Relaxed point defects in Y3Si6N11 (P4bm)

Each is one defect in a periodic cell, named by the atoms that it adds and removes. Nearby atoms may have rearranged, and its site needn't be the most stable one. Unless it was free, the lattice is the bulk crystal's, which may come from another functional.

One interstitial Pd atom (N44PdSi24Y12, charge +2), loosely relaxed in r2SCAN:
81
Lattice="0 0 9.7006 9.8995 0 0 0 9.8995 0" pbc="T T T"
Y 3.124 1.839 0.025
Y 6.81 8.061 0.021
Y 8.14 3.178 0.09
Y 1.794 6.734 0.089
Si 6.157 1.195 0.343
Si 1.188 3.782 0.331
Si 8.745 6.123 0.331
Si 3.77 8.713 0.344
N 0.019 4.955 0.509
N 4.96 0.008 0.754
N 7.723 0.798 0.953
N 0.782 2.224 0.971
N 5.773 2.765 0.952
N 2.747 4.189 0.972
N 7.188 5.714 0.973
N 4.169 7.146 0.953
N 9.147 7.681 0.972
N 2.202 9.103 0.954
Si 7.913 0.805 2.662
Si 0.771 2.08 2.689
Si 5.772 2.951 2.661
Si 2.89 4.198 2.691
Si 7.041 5.707 2.691
Si 4.162 6.958 2.661
Si 9.158 7.825 2.69
Si 2.014 9.099 2.662
Pd 4.962 0.005 2.955
N 1.74 0.765 3.271
N 9.092 1.867 3.312
N 4.205 3.224 3.266
N 6.828 4.13 3.319
N 3.106 5.776 3.314
N 5.728 6.681 3.269
N 0.836 8.038 3.315
N 8.188 9.139 3.272
N 6.413 1.45 3.392
N 3.515 8.457 3.393
N 1.545 3.424 3.497
N 8.388 6.478 3.497
Y 3.118 1.853 4.847
Y 4.967 4.954 4.848
Y 6.814 8.05 4.848
Y 0.017 0.003 4.851
Y 8.175 3.209 5.038
Y 1.756 6.698 5.034
N 4.97 9.897 5.028
Si 6.179 1.214 5.175
Si 1.195 3.773 5.174
Si 8.737 6.13 5.173
Si 3.754 8.69 5.176
N 0.017 4.953 5.329
N 7.677 0.753 5.824
N 0.764 2.233 5.822
N 5.712 2.711 5.822
N 2.736 4.204 5.823
N 7.196 5.7 5.822
N 4.218 7.193 5.823
N 9.168 7.671 5.82
N 2.258 9.158 5.824
Si 0.771 2.084 7.545
Si 2.885 4.197 7.545
Si 7.046 5.707 7.544
Si 9.161 7.82 7.542
Si 7.83 0.77 7.555
Si 5.73 2.866 7.553
Si 4.2 7.04 7.553
Si 2.102 9.137 7.554
N 1.776 0.803 8.13
N 9.081 1.821 8.117
N 4.166 3.193 8.132
N 6.782 4.117 8.115
N 3.151 5.787 8.115
N 5.766 6.712 8.128
N 0.851 8.085 8.114
N 8.155 9.101 8.125
N 6.373 1.412 8.322
N 1.506 3.463 8.339
N 8.425 6.443 8.338
N 3.557 8.494 8.324
Y 0.016 0 9.668
Y 4.968 4.955 9.67

One interstitial Pd atom (N44PdSi24Y12), loosely relaxed in r2SCAN:
81
Lattice="0 0 9.7006 9.8995 0 0 0 9.8995 0" pbc="T T T"
Y 3.164 1.809 0.039
Y 8.12 3.158 0.049
Y 1.814 6.751 0.045
Y 6.774 8.099 0.051
N 4.973 -0.001 0.275
Si 6.167 1.201 0.322
Si 1.197 3.771 0.328
Si 8.737 6.13 0.327
Si 3.77 8.705 0.329
N 0.016 4.949 0.462
N 7.732 0.813 0.969
N 0.794 2.217 0.979
N 5.766 2.759 0.972
N 2.75 4.174 0.98
N 7.186 5.726 0.98
N 4.154 7.136 0.971
N 9.141 7.682 0.98
N 2.207 9.102 0.973
Pd 4.987 9.866 2.449
Si 7.864 0.799 2.693
Si 0.786 2.072 2.697
Si 5.76 2.898 2.695
Si 2.895 4.181 2.698
Si 7.037 5.719 2.696
Si 4.169 7.002 2.694
Si 9.148 7.829 2.696
Si 2.068 9.106 2.695
N 1.764 0.774 3.29
N 9.11 1.831 3.302
N 4.191 3.198 3.287
N 6.795 4.144 3.3
N 3.138 5.756 3.304
N 5.739 6.699 3.281
N 0.823 8.07 3.302
N 8.169 9.129 3.281
N 6.441 1.476 3.496
N 1.521 3.445 3.491
N 8.403 6.464 3.497
N 3.488 8.422 3.503
Y 4.968 4.951 4.841
Y 0.014 9.898 4.845
Y 3.154 1.813 4.866
Y 6.771 8.091 4.851
Y 8.124 3.159 4.956
Y 1.814 6.745 4.952
Si 6.14 1.189 5.222
Si 1.197 3.773 5.181
Si 8.731 6.135 5.186
Si 3.784 8.731 5.227
N 0.011 4.951 5.342
N 4.93 0.042 5.427
N 7.706 0.786 5.829
N 0.804 2.214 5.825
N 5.779 2.766 5.831
N 2.753 4.169 5.826
N 7.171 5.746 5.829
N 4.194 7.166 5.832
N 9.123 7.693 5.828
N 2.208 9.095 5.832
Si 7.863 0.8 7.548
Si 0.817 2.059 7.543
Si 5.769 2.907 7.549
Si 2.909 4.154 7.544
Si 7.021 5.758 7.549
Si 9.113 7.848 7.547
Si 4.171 7.009 7.551
Si 2.063 9.101 7.55
N 1.811 0.779 8.137
N 9.143 1.802 8.128
N 4.19 3.159 8.133
N 6.762 4.186 8.139
N 3.17 5.727 8.127
N 5.743 6.751 8.149
N 0.785 8.106 8.137
N 8.12 9.127 8.144
N 6.505 1.544 8.338
N 1.534 3.435 8.343
N 8.401 6.469 8.343
N 3.424 8.364 8.344
Y 0.019 0.004 9.694
Y 4.965 4.953 9.696

One interstitial Pd atom (N44PdSi24Y12, charge +1, atomic moments summing to 0.9 μB), relaxed in r2SCAN:
81
Lattice="0 0 9.7006 9.8995 0 0 0 9.8995 0" pbc="T T T"
Y 3.142 1.827 0.031
Y 6.789 8.078 0.035
Y 8.128 3.165 0.069
Y 1.804 6.741 0.068
Si 6.161 1.197 0.326
Si 1.192 3.777 0.328
Si 8.74 6.128 0.328
Si 3.772 8.709 0.326
N 0.017 4.953 0.491
N 4.968 0.002 0.591
N 7.72 0.808 0.965
N 0.795 2.217 0.972
N 5.767 2.756 0.965
N 2.751 4.173 0.972
N 7.181 5.731 0.972
N 4.165 7.15 0.964
N 9.135 7.687 0.972
N 2.213 9.103 0.964
Si 7.899 0.816 2.678
Si 0.794 2.069 2.69
Si 5.778 2.935 2.678
Si 2.899 4.175 2.69
Si 7.033 5.73 2.69
Si 4.155 6.97 2.678
Si 9.139 7.835 2.69
Si 2.034 9.09 2.678
Pd 4.966 0.003 2.848
N 1.762 0.761 3.276
N 9.121 1.849 3.301
N 4.206 3.205 3.274
N 6.81 4.157 3.301
N 3.123 5.747 3.302
N 5.726 6.7 3.274
N 0.812 8.056 3.3
N 8.17 9.144 3.273
N 6.471 1.507 3.456
N 1.544 3.424 3.493
N 8.387 6.481 3.494
N 3.462 8.397 3.457
Y 0.016 0.002 4.847
Y 4.968 4.954 4.847
Y 3.141 1.829 4.854
Y 6.793 8.078 4.854
Y 8.146 3.183 4.97
Y 1.786 6.722 4.968
N 4.959 0.009 5.199
Si 6.166 1.204 5.192
Si 1.197 3.771 5.174
Si 8.733 6.135 5.175
Si 3.764 8.703 5.193
N 0.016 4.954 5.314
N 7.695 0.771 5.826
N 0.781 2.224 5.823
N 5.744 2.737 5.827
N 2.744 4.186 5.823
N 7.186 5.718 5.825
N 4.199 7.174 5.827
N 9.148 7.682 5.825
N 2.231 9.125 5.827
Si 7.846 0.782 7.549
Si 0.79 2.072 7.542
Si 5.747 2.885 7.55
Si 2.895 4.179 7.543
Si 7.036 5.727 7.544
Si 4.187 7.022 7.549
Si 9.14 7.832 7.544
Si 2.083 9.121 7.549
N 1.792 0.793 8.132
N 9.108 1.81 8.126
N 4.175 3.177 8.132
N 6.773 4.147 8.13
N 3.158 5.76 8.127
N 5.756 6.728 8.136
N 0.821 8.095 8.13
N 8.138 9.111 8.136
N 6.424 1.462 8.322
N 1.516 3.452 8.337
N 8.416 6.452 8.338
N 3.505 8.442 8.323
Y 0.015 0.002 9.676
Y 4.965 4.953 9.677
